Relaxed structures from a DFT study of interstitial H near the interface of pseudomorphic Al0.25Ga0.75N on GaN(0001)

They can include metastable forms and reference structures, such as a clean host or a free molecule. Learned potentials proposed many of the starting structures, and made any amorphous part.

A periodic cell (Al40Ga280HN320, charge -1), relaxed in HSE06:
641
Lattice="12.7344 11.0283 0 -12.7344 11.0283 0 0 0 25.7721" pbc="T T T"
N -0.001 1.839 0.71
N -4.779 4.594 0.711
N -1.591 4.594 0.709
N 1.589 4.594 0.709
N 4.777 4.594 0.711
N -6.369 7.352 0.667
N -3.186 7.355 0.71
N -0.001 7.353 0.665
N 3.183 7.355 0.71
N 6.367 7.352 0.667
N -11.142 10.107 0.712
N -7.962 10.108 0.712
N -4.775 10.109 0.712
N -1.595 10.109 0.711
N 1.593 10.109 0.711
N 4.773 10.109 0.712
N 7.96 10.108 0.712
N 11.14 10.107 0.712
N -9.552 12.866 0.666
N -6.368 12.868 0.712
N -3.185 12.867 0.668
N -0.001 12.869 0.713
N 3.183 12.867 0.668
N 6.366 12.868 0.712
N 9.549 12.866 0.666
N -4.778 15.622 0.712
N -1.591 15.622 0.713
N 1.589 15.622 0.713
N 4.775 15.622 0.712
N -3.184 18.382 0.712
N -0.001 18.38 0.668
N 3.182 18.382 0.712
Ga -3.185 3.671 1.332
Ga -0.001 3.676 1.344
Ga 3.183 3.671 1.332
Ga -4.782 6.436 1.333
Ga -1.588 6.436 1.331
Ga 1.586 6.436 1.331
Ga 4.779 6.436 1.333
Ga -9.552 9.19 1.348
Ga -6.369 9.185 1.335
Ga -3.185 9.191 1.347
Ga -0.001 9.185 1.332
Ga 3.183 9.191 1.347
Ga 6.366 9.185 1.335
Ga 9.55 9.19 1.348
Ga -11.139 11.95 1.333
Ga -7.965 11.95 1.334
Ga 7.962 11.95 1.334
Ga 11.136 11.95 1.333
Ga -4.772 11.95 1.336
Ga -1.598 11.95 1.335
Ga 1.595 11.951 1.335
Ga 4.769 11.95 1.336
Ga -6.368 14.704 1.348
Ga -3.185 14.699 1.337
Ga 3.182 14.699 1.337
Ga 6.366 14.704 1.348
Ga -4.781 17.464 1.336
Ga -1.588 17.464 1.336
Ga 1.586 17.464 1.336
Ga 4.779 17.464 1.336
Ga -0.001 20.212 1.335
Ga -0.001 14.704 1.35
N -3.186 3.673 3.288
N -0.001 3.675 3.296
N 3.183 3.673 3.288
N -4.78 6.434 3.29
N -1.592 6.435 3.288
N 1.589 6.435 3.288
N 4.777 6.434 3.29
N -9.552 9.19 3.3
N -6.369 9.188 3.292
N -3.185 9.191 3.298
N -0.001 9.189 3.288
N 3.183 9.191 3.298
N 6.367 9.188 3.292
N 9.549 9.19 3.3
N -11.142 11.947 3.29
N -7.961 11.948 3.291
N -4.775 11.949 3.292
N -1.595 11.949 3.292
N 1.592 11.949 3.292
N 4.772 11.949 3.292
N 7.959 11.948 3.291
N 11.139 11.947 3.29
N -6.367 14.704 3.299
N -3.185 14.702 3.293
N -0.001 14.704 3.302
N 3.182 14.702 3.293
N 6.365 14.704 3.299
N -4.778 17.462 3.292
N -1.591 17.462 3.293
N 1.589 17.462 3.293
N 4.775 17.462 3.292
N -0.001 20.215 3.292
Ga -0.001 1.836 3.927
Ga -4.776 4.595 3.927
Ga -1.594 4.596 3.925
Ga 1.592 4.596 3.925
Ga 4.774 4.595 3.927
Ga -6.369 7.352 3.932
Ga -3.185 7.352 3.927
Ga -0.001 7.352 3.928
Ga 3.183 7.351 3.927
Ga 6.367 7.352 3.932
Ga -11.145 10.109 3.929
Ga -7.959 10.11 3.93
Ga -4.778 10.11 3.929
Ga -1.592 10.11 3.928
Ga 1.59 10.11 3.928
Ga 4.776 10.11 3.929
Ga 7.957 10.11 3.93
Ga 11.142 10.109 3.929
Ga -9.552 12.866 3.93
Ga -6.368 12.865 3.931
Ga -3.185 12.866 3.935
Ga -0.001 12.865 3.932
Ga 3.182 12.866 3.935
Ga 6.366 12.865 3.931
Ga 9.549 12.866 3.93
Ga -4.776 15.623 3.931
Ga -1.594 15.623 3.932
Ga 1.592 15.623 3.932
Ga 4.773 15.623 3.931
Ga -3.185 18.379 3.931
Ga -0.001 18.38 3.935
Ga 3.182 18.379 3.931
N -0.001 1.835 5.881
N -4.778 4.595 5.881
N -1.594 4.595 5.878
N 1.592 4.595 5.878
N 4.775 4.595 5.881
N -6.371 7.353 5.886
N -3.187 7.353 5.881
N -0.001 7.353 5.88
N 3.185 7.353 5.881
N 6.368 7.353 5.885
N -11.144 10.108 5.884
N -7.961 10.11 5.886
N -4.779 10.111 5.884
N -1.593 10.111 5.881
N 1.59 10.111 5.881
N 4.776 10.111 5.884
N 7.958 10.11 5.886
N 11.142 10.108 5.884
N -9.551 12.866 5.883
N -6.369 12.866 5.886
N -3.185 12.866 5.889
N -0.001 12.865 5.888
N 3.182 12.866 5.889
N 6.366 12.866 5.886
N 9.549 12.866 5.883
N -4.776 15.623 5.887
N -1.593 15.622 5.888
N 1.591 15.622 5.888
N 4.774 15.623 5.887
N -3.184 18.379 5.886
N -0.001 18.379 5.888
N 3.182 18.379 5.886
Ga -3.186 3.676 6.519
Ga -0.001 3.676 6.516
Ga 3.183 3.676 6.519
Ga -4.778 6.432 6.52
Ga -1.594 6.433 6.516
Ga 1.592 6.433 6.516
Ga 4.776 6.432 6.52
Ga -9.552 9.19 6.524
Ga -6.369 9.191 6.524
Ga -3.185 9.192 6.52
Ga -0.001 9.191 6.52
Ga 3.182 9.192 6.52
Ga 6.366 9.191 6.524
Ga 9.55 9.19 6.524
Ga -11.143 11.946 6.52
Ga -7.961 11.948 6.525
Ga -4.778 11.947 6.525
Ga -1.593 11.945 6.527
Ga 1.59 11.945 6.527
Ga 4.775 11.947 6.525
Ga 7.958 11.948 6.525
Ga 11.14 11.946 6.52
Ga -6.37 14.704 6.525
Ga -3.185 14.704 6.527
Ga -0.001 14.703 6.526
Ga 3.183 14.704 6.527
Ga 6.367 14.704 6.525
Ga -4.776 17.46 6.525
Ga -1.593 17.46 6.526
Ga 1.591 17.46 6.526
Ga 4.773 17.46 6.525
Ga -0.001 20.219 6.524
N -3.187 3.675 8.469
N -0.001 3.674 8.468
N 3.185 3.675 8.469
N -4.782 6.431 8.47
N -1.597 6.435 8.465
N 1.594 6.435 8.465
N 4.78 6.431 8.47
N -9.552 9.189 8.48
N -6.37 9.191 8.477
N -3.186 9.196 8.473
N -0.001 9.192 8.47
N 3.183 9.196 8.473
N 6.367 9.191 8.477
N 9.549 9.189 8.48
N -11.14 11.944 8.471
N -7.961 11.948 8.479
N -4.778 11.949 8.479
N -1.593 11.945 8.481
N 1.59 11.945 8.481
N 4.776 11.949 8.479
N 7.959 11.948 8.479
N 11.138 11.944 8.471
N -6.369 14.705 8.481
N -3.185 14.703 8.481
N -0.001 14.702 8.483
N 3.182 14.703 8.481
N 6.367 14.705 8.481
N -4.775 17.46 8.478
N -1.593 17.459 8.48
N 1.59 17.459 8.48
N 4.772 17.46 8.478
N -0.001 20.218 8.478
Ga -0.001 1.832 9.105
Ga -4.772 4.596 9.12
Ga -1.595 4.596 9.107
Ga 1.593 4.596 9.107
Ga 4.769 4.596 9.12
Ga -6.369 7.352 9.114
Ga -3.191 7.354 9.103
Ga -0.001 7.352 9.104
Ga 3.189 7.354 9.103
Ga 6.367 7.352 9.115
Ga -11.144 10.11 9.117
Ga -7.96 10.111 9.119
Ga -4.778 10.111 9.118
Ga -1.589 10.105 9.123
Ga 1.587 10.105 9.123
Ga 4.776 10.111 9.117
Ga 7.957 10.111 9.119
Ga 11.142 10.11 9.117
Ga -9.554 12.87 9.118
Ga -6.37 12.866 9.12
Ga -3.184 12.863 9.118
Ga -0.001 12.861 9.121
Ga 3.182 12.863 9.118
Ga 6.368 12.866 9.12
Ga 9.551 12.87 9.118
Ga -4.777 15.623 9.12
Ga -1.594 15.622 9.12
Ga 1.592 15.622 9.12
Ga 4.775 15.623 9.12
Ga -3.184 18.378 9.118
Ga -0.001 18.38 9.116
Ga 3.182 18.378 9.118
N -0.001 1.819 11.049
N -0.001 7.347 11.044
N -3.205 7.361 11.045
N 3.203 7.361 11.045
N -4.769 4.597 11.074
N -1.595 4.597 11.05
N 1.593 4.597 11.05
N 4.767 4.597 11.074
N -6.375 7.353 11.066
N 6.373 7.354 11.066
N -11.146 10.107 11.072
N -7.961 10.113 11.074
N -4.784 10.114 11.072
N -1.586 10.102 11.078
N 1.584 10.102 11.078
N 4.781 10.114 11.072
N 7.959 10.113 11.074
N 11.143 10.107 11.072
N -9.555 12.872 11.069
N -6.371 12.866 11.074
N -3.183 12.862 11.071
N -0.001 12.859 11.076
N 3.181 12.862 11.071
N 6.369 12.866 11.074
N 9.553 12.872 11.069
N -4.775 15.622 11.075
N -1.595 15.622 11.075
N 1.593 15.622 11.075
N 4.773 15.622 11.075
N -3.183 18.376 11.074
N -0.001 18.378 11.069
N 3.18 18.376 11.074
Ga -3.169 3.684 11.735
Ga -0.001 3.666 11.675
Ga 3.166 3.684 11.735
Ga -4.78 6.437 11.711
Ga -1.607 6.443 11.683
Ga 1.605 6.443 11.683
Ga 4.778 6.437 11.711
Ga -9.553 9.19 11.702
Ga -6.371 9.19 11.713
Ga -3.188 9.19 11.701
Ga -0.001 9.16 11.742
Ga 3.186 9.19 11.701
Ga 6.368 9.19 11.713
Ga 9.55 9.19 11.702
Ga -11.143 11.949 11.712
Ga -4.778 11.95 11.715
Ga -1.594 11.937 11.719
Ga 1.591 11.937 11.719
Ga 4.776 11.95 11.715
Ga 11.141 11.949 11.712
Ga -7.968 11.954 11.716
Ga 7.966 11.954 11.716
Ga -6.376 14.707 11.706
Ga -3.186 14.698 11.715
Ga -0.001 14.698 11.704
Ga 3.183 14.698 11.715
Ga 6.373 14.706 11.704
Ga -4.777 17.461 11.714
Ga -1.59 17.46 11.714
Ga 1.588 17.46 11.714
Ga 4.775 17.461 11.714
Ga -0.001 20.216 11.713
N -0.001 3.603 13.588
N -1.649 6.495 13.6
N 1.647 6.494 13.599
N -9.552 9.185 13.65
N -3.2 9.208 13.647
N 3.198 9.208 13.647
N 9.55 9.185 13.65
N -3.158 3.657 13.688
N 3.156 3.657 13.687
N -4.83 6.453 13.669
N 4.828 6.453 13.669
N -0.001 9.099 13.696
N -6.375 9.159 13.674
N 6.373 9.159 13.674
N -11.108 11.949 13.671
N 11.106 11.949 13.671
N -7.997 11.97 13.675
N -4.753 11.972 13.674
N -1.621 11.952 13.678
N 1.619 11.952 13.678
N 4.75 11.972 13.674
N 7.994 11.97 13.675
N -6.375 14.709 13.652
N -3.185 14.666 13.674
N -0.001 14.699 13.651
N 3.182 14.666 13.674
N 6.373 14.708 13.651
N -4.799 17.477 13.674
N -1.561 17.475 13.674
N 1.559 17.475 13.674
N 4.796 17.477 13.674
N -0.001 20.178 13.674
Ga -0.001 1.825 14.277
Ga -4.755 4.596 14.289
Ga 4.753 4.596 14.289
Ga -1.493 4.66 14.318
Ga 1.491 4.66 14.318
Al -0.001 7.192 14.324
Al -6.377 7.353 14.276
Ga -3.208 7.366 14.274
Ga 3.206 7.366 14.274
Al 6.375 7.353 14.276
Ga -11.14 10.105 14.29
Ga -7.967 10.114 14.289
Ga -4.781 10.116 14.29
Ga -1.58 10.078 14.291
Ga 1.578 10.078 14.291
Ga 4.778 10.116 14.29
Ga 7.964 10.114 14.289
Ga 11.138 10.105 14.29
Al -9.563 12.884 14.277
Ga -6.375 12.874 14.29
Al -3.183 12.859 14.276
Ga -0.001 12.858 14.291
Al 3.181 12.859 14.276
Ga 6.373 12.874 14.29
Al 9.561 12.884 14.277
Ga -4.782 15.62 14.289
Ga -1.591 15.618 14.29
Ga 1.589 15.618 14.29
Ga 4.78 15.62 14.289
Ga -3.182 18.38 14.291
Al -0.001 18.378 14.276
Ga 3.18 18.38 14.291
H -0.001 5.551 14.944
N -0.001 1.875 16.243
N -4.817 4.578 16.25
N 4.815 4.578 16.25
N -6.371 7.353 16.172
N -3.186 7.389 16.242
N -0.001 7.406 16.238
N 3.184 7.389 16.242
N 6.369 7.353 16.173
N -11.114 10.091 16.249
N -7.991 10.089 16.248
N -4.749 10.093 16.249
N 4.746 10.093 16.249
N 7.988 10.089 16.248
N 11.112 10.091 16.249
N -9.546 12.859 16.176
N -6.368 12.901 16.249
N -3.187 12.87 16.172
N -0.001 12.903 16.249
N 3.184 12.87 16.172
N 6.366 12.901 16.249
N 9.544 12.859 16.176
N -4.803 15.607 16.247
N -1.562 15.606 16.248
N 1.559 15.606 16.248
N 4.801 15.607 16.247
N -3.183 18.415 16.249
N -0.001 18.38 16.173
N 3.181 18.415 16.249
N -1.602 4.557 16.299
N 1.599 4.557 16.299
N -1.628 10.102 16.253
N 1.626 10.102 16.253
Al -0.001 3.686 16.849
Ga -4.78 6.437 16.846
Ga 4.777 6.437 16.846
Al -9.553 9.191 16.846
Ga -6.368 9.181 16.848
Al -3.183 9.189 16.843
Al 3.18 9.189 16.843
Ga 6.366 9.181 16.848
Al 9.55 9.191 16.846
Ga -7.967 11.949 16.849
Ga 7.965 11.949 16.849
Ga -11.138 11.957 16.846
Ga -4.77 11.952 16.849
Ga -1.603 11.954 16.848
Ga 1.601 11.954 16.848
Ga 4.767 11.952 16.849
Ga 11.135 11.957 16.846
Al -6.366 14.706 16.845
Ga -3.185 14.697 16.849
Al -0.001 14.704 16.846
Ga 3.182 14.697 16.849
Al 6.363 14.706 16.845
Ga -4.784 17.466 16.849
Ga -1.585 17.465 16.849
Ga 1.583 17.465 16.849
Ga 4.781 17.466 16.849
Ga -0.001 20.211 16.849
Ga -3.201 3.661 16.861
Ga 3.199 3.661 16.861
Ga -1.577 6.434 16.852
Ga 1.575 6.434 16.852
Ga -0.001 9.207 16.868
N -0.001 3.674 18.749
N -9.552 9.19 18.74
N -3.185 9.192 18.741
N 3.183 9.192 18.741
N 9.55 9.19 18.74
N -6.364 14.704 18.741
N -0.001 14.706 18.74
N 6.362 14.704 18.74
N -3.197 3.633 18.826
N 3.195 3.633 18.826
N -4.811 6.452 18.809
N -1.564 6.454 18.82
N 1.562 6.454 18.82
N 4.809 6.452 18.809
N -6.369 9.152 18.809
N -0.001 9.169 18.831
N 6.366 9.152 18.809
N -11.11 11.965 18.809
N -7.99 11.963 18.81
N -4.743 11.967 18.809
N -1.627 11.971 18.81
N 1.624 11.971 18.81
N 4.741 11.967 18.809
N 7.988 11.963 18.81
N 11.108 11.965 18.809
N -3.184 14.669 18.808
N 3.181 14.669 18.808
N -4.808 17.481 18.809
N -1.56 17.48 18.809
N 1.558 17.48 18.809
N 4.805 17.481 18.809
N -0.001 20.18 18.809
Ga -0.001 1.846 19.41
Ga -4.787 4.592 19.413
Ga -1.591 4.59 19.405
Ga 1.589 4.59 19.405
Ga 4.785 4.592 19.413
Al -6.368 7.352 19.409
Ga -3.185 7.36 19.41
Al -0.001 7.357 19.406
Ga 3.183 7.36 19.41
Al 6.365 7.352 19.408
Ga -11.137 10.107 19.409
Ga -7.966 10.104 19.41
Ga -4.769 10.105 19.409
Ga -1.602 10.111 19.415
Ga 1.6 10.11 19.416
Ga 4.767 10.105 19.409
Ga 7.963 10.104 19.41
Ga 11.135 10.107 19.409
Al -9.549 12.864 19.413
Ga -6.368 12.874 19.41
Al -3.185 12.868 19.41
Ga -0.001 12.875 19.41
Al 3.183 12.868 19.41
Ga 6.366 12.874 19.41
Al 9.547 12.864 19.413
Ga -4.782 15.62 19.41
Ga -1.586 15.62 19.41
Ga 1.584 15.62 19.41
Ga 4.78 15.62 19.41
Ga -3.185 18.388 19.41
Al -0.001 18.381 19.41
Ga 3.182 18.388 19.41
N -6.37 7.352 21.3
N -0.001 7.354 21.302
N 6.367 7.353 21.301
N -9.551 12.863 21.305
N -3.185 12.868 21.302
N 3.183 12.868 21.302
N 9.549 12.863 21.305
N -0.001 18.38 21.301
N -0.001 1.873 21.372
N -4.812 4.578 21.374
N -1.562 4.576 21.371
N 1.56 4.576 21.371
N 4.81 4.578 21.374
N -3.187 7.391 21.373
N 3.185 7.391 21.373
N -11.112 10.089 21.37
N -7.993 10.09 21.371
N -4.746 10.092 21.37
N -1.628 10.094 21.376
N 1.626 10.094 21.376
N 4.743 10.092 21.37
N 7.99 10.09 21.371
N 11.109 10.089 21.37
N -6.368 12.904 21.371
N -0.001 12.905 21.371
N 6.366 12.904 21.371
N -4.808 15.605 21.371
N -1.56 15.605 21.37
N 1.558 15.605 21.37
N 4.805 15.605 21.371
N -3.184 18.418 21.37
N 3.182 18.418 21.37
Ga -3.185 3.667 21.969
Al -0.001 3.677 21.969
Ga 3.183 3.668 21.969
Ga -4.785 6.438 21.972
Ga -1.586 6.438 21.967
Ga 1.583 6.437 21.967
Ga 4.782 6.438 21.972
Al -9.552 9.19 21.973
Ga -6.369 9.182 21.971
Al -3.186 9.191 21.974
Ga -0.001 9.183 21.969
Al 3.184 9.191 21.974
Ga 6.366 9.182 21.971
Al 9.55 9.19 21.973
Ga -11.137 11.951 21.972
Ga -7.967 11.951 21.972
Ga -4.769 11.952 21.971
Ga -1.601 11.954 21.973
Ga 1.598 11.954 21.973
Ga 4.767 11.952 21.971
Ga 7.964 11.951 21.972
Ga 11.134 11.951 21.972
Al -6.367 14.705 21.974
Ga -3.185 14.697 21.972
Al -0.001 14.705 21.973
Ga 3.182 14.697 21.972
Al 6.365 14.705 21.974
Ga -4.784 17.466 21.971
Ga -1.586 17.466 21.972
Ga 1.583 17.466 21.972
Ga 4.781 17.466 21.971
Ga -0.001 20.21 21.971
N -3.186 3.636 23.929
N 3.183 3.636 23.929
N -0.001 3.675 23.866
N -4.812 6.453 23.93
N -1.559 6.453 23.928
N 1.557 6.453 23.928
N 4.81 6.453 23.93
N -9.552 9.19 23.867
N -6.369 9.151 23.93
N -3.186 9.191 23.869
N -0.001 9.152 23.929
N 3.183 9.191 23.869
N 6.366 9.151 23.93
N 9.55 9.19 23.867
N -11.109 11.966 23.93
N -7.993 11.966 23.93
N -4.742 11.967 23.93
N -1.627 11.969 23.931
N 1.625 11.969 23.931
N 4.739 11.967 23.93
N 7.991 11.966 23.93
N 11.107 11.966 23.93
N -6.367 14.704 23.868
N -3.184 14.665 23.93
N -0.001 14.705 23.868
N 3.182 14.665 23.93
N 6.364 14.704 23.868
N -4.81 17.481 23.93
N -1.559 17.481 23.93
N 1.556 17.481 23.93
N 4.808 17.481 23.93
N -0.001 20.178 23.929
Ga -0.001 1.843 24.529
Ga -4.781 4.593 24.529
Ga -1.589 4.593 24.526
Ga 1.586 4.593 24.526
Ga 4.779 4.593 24.529
Al -6.369 7.352 24.54
Ga -3.185 7.357 24.529
Al -0.001 7.352 24.536
Ga 3.182 7.357 24.528
Al 6.366 7.352 24.54
Ga -11.14 10.106 24.53
Ga -7.965 10.106 24.53
Ga -4.773 10.107 24.53
Ga -1.597 10.107 24.529
Ga 1.595 10.107 24.529
Ga 4.77 10.107 24.53
Ga 7.962 10.106 24.53
Ga 11.137 10.106 24.53
Al -9.552 12.866 24.538
Ga -6.368 12.871 24.53
Al -3.185 12.867 24.541
Ga -0.001 12.872 24.531
Al 3.182 12.867 24.541
Ga 6.365 12.871 24.53
Al 9.549 12.866 24.538
Ga -4.78 15.621 24.531
Ga -1.588 15.621 24.531
Ga 1.586 15.621 24.531
Ga 4.778 15.621 24.531
Ga -3.185 18.385 24.531
Al -0.001 18.38 24.54
Ga 3.182 18.385 24.531
